Relaxed structures: P2/c InTaO4(110) on F-43m CdS(110)

2 cells of InTaO4(110) on 3 of CdS(110), with [1-10] along [1-1-2]; the film is strained by −1.5% and −4.9% in the plane and +3.6% along its normal. The learned potential PET-MAD placed the film on the substrate, for up to three pairs of terminations. DFT then relaxed up to 6 Å on each side of the interface, with the rest of the substrate held and the rest of the film rigid, and the same atoms of each slab alone.

The strained slab of P2/c InTaO4(110) alone (20 In, 80 O and 20 Ta atoms), relaxed in r2SCAN+rVV10:
120
Lattice="4.1451 5.862 0 -8.2902 5.862 0 0 0 33.6" pbc="T T F"
O -0.493 0.826 7.19
O -4.639 3.756 7.19
O 0.948 3.899 7.248
O -3.198 6.83 7.249
In 2.274 5.324 7.914
In -1.872 8.255 7.914
Ta 0.449 2.239 8.013
Ta -3.697 5.17 8.013
O -2.045 4.531 8.395
O -6.19 7.462 8.395
O 1.117 6.905 8.55
O -3.029 9.836 8.55
O -0.386 2.5 9.656
O -4.531 5.431 9.656
O 2.837 4.459 9.788
O -1.308 7.39 9.788
Ta 0.57 7.17 10.276
Ta -3.575 10.101 10.276
In -1.45 4.225 10.356
In -5.595 7.156 10.356
O -3.228 3.142 10.568
O 0.332 5.178 10.636
O -7.373 6.073 10.569
O -3.813 8.109 10.636
O 2.127 6.595 11.433
O -2.018 9.526 11.433
O 1.597 2.722 11.546
O -2.548 5.653 11.546
In -0.176 1.567 11.778
In -4.321 4.498 11.778
Ta 1.854 4.577 11.78
Ta -2.291 7.508 11.78
O -0.423 7.369 12.228
O -4.568 10.3 12.228
O -1.078 3.397 12.425
O -5.223 6.328 12.425
O 1.194 4.886 13.499
O -2.951 7.817 13.499
O 0.502 0.951 13.685
O -3.643 3.882 13.685
Ta -1.768 3.732 14.133
Ta -5.913 6.663 14.133
In 0.29 6.715 14.128
In -3.855 9.646 14.128
O -2.026 1.721 14.446
O -6.171 4.652 14.446
O -1.465 5.576 14.393
O -5.61 8.507 14.393
O -0.261 3.123 15.313
O -4.406 6.054 15.313
O 3.327 5.129 15.363
O -0.818 8.06 15.363
Ta -0.518 1.112 15.624
Ta -4.663 4.043 15.624
In 1.569 3.992 15.625
In -2.576 6.923 15.625
O -2.789 3.896 16.072
O -6.935 6.827 16.072
O 0.665 5.82 16.258
O -3.48 8.751 16.258
O -1.192 1.399 17.344
O -5.337 4.33 17.344
O 2.262 3.327 17.53
O -1.883 6.258 17.53
In -2.096 3.228 17.973
Ta -0.009 6.107 17.977
In -6.241 6.159 17.973
Ta -4.154 9.038 17.977
O 0.294 7.952 18.238
O -3.851 10.883 18.238
O -0.267 4.097 18.291
O -4.412 7.027 18.291
O 0.941 1.643 19.208
O -3.204 4.574 19.208
O 1.499 5.499 19.158
O -2.646 8.43 19.158
Ta 1.241 3.488 19.469
Ta -2.904 6.419 19.469
In 3.328 6.368 19.47
In -0.817 9.299 19.47
O -1.03 6.272 19.916
O -5.175 9.203 19.916
O -1.721 2.334 20.103
O -5.866 5.265 20.103
O 0.55 3.824 21.175
O -3.595 6.755 21.175
O 4.041 5.718 21.364
O -0.104 8.649 21.364
Ta -2.383 2.643 21.818
Ta -6.528 5.574 21.818
In -0.35 5.654 21.82
In -4.495 8.585 21.82
O -2.12 4.495 22.06
O -6.265 7.426 22.06
O 1.486 6.489 22.171
O -2.659 9.42 22.171
O -0.858 2.038 22.957
O 2.698 4.078 23.018
O -5.003 4.969 22.957
O -1.447 7.009 23.018
In 0.917 2.997 23.235
In -3.228 5.928 23.235
Ta 3.054 5.91 23.316
Ta -1.092 8.841 23.316
O -3.364 2.756 23.811
O -7.509 5.687 23.811
O -0.145 4.717 23.939
O -4.29 7.648 23.939
O 2.501 6.169 25.039
O -1.644 9.1 25.039
O 1.503 2.69 25.196
O -2.642 5.621 25.196
Ta -0.989 4.985 25.579
Ta -5.134 7.916 25.579
In 1.35 7.754 25.67
In -2.795 10.685 25.67
O -1.484 3.328 26.348
O -5.629 6.259 26.348
O -0.039 6.397 26.394
O -4.184 9.328 26.394
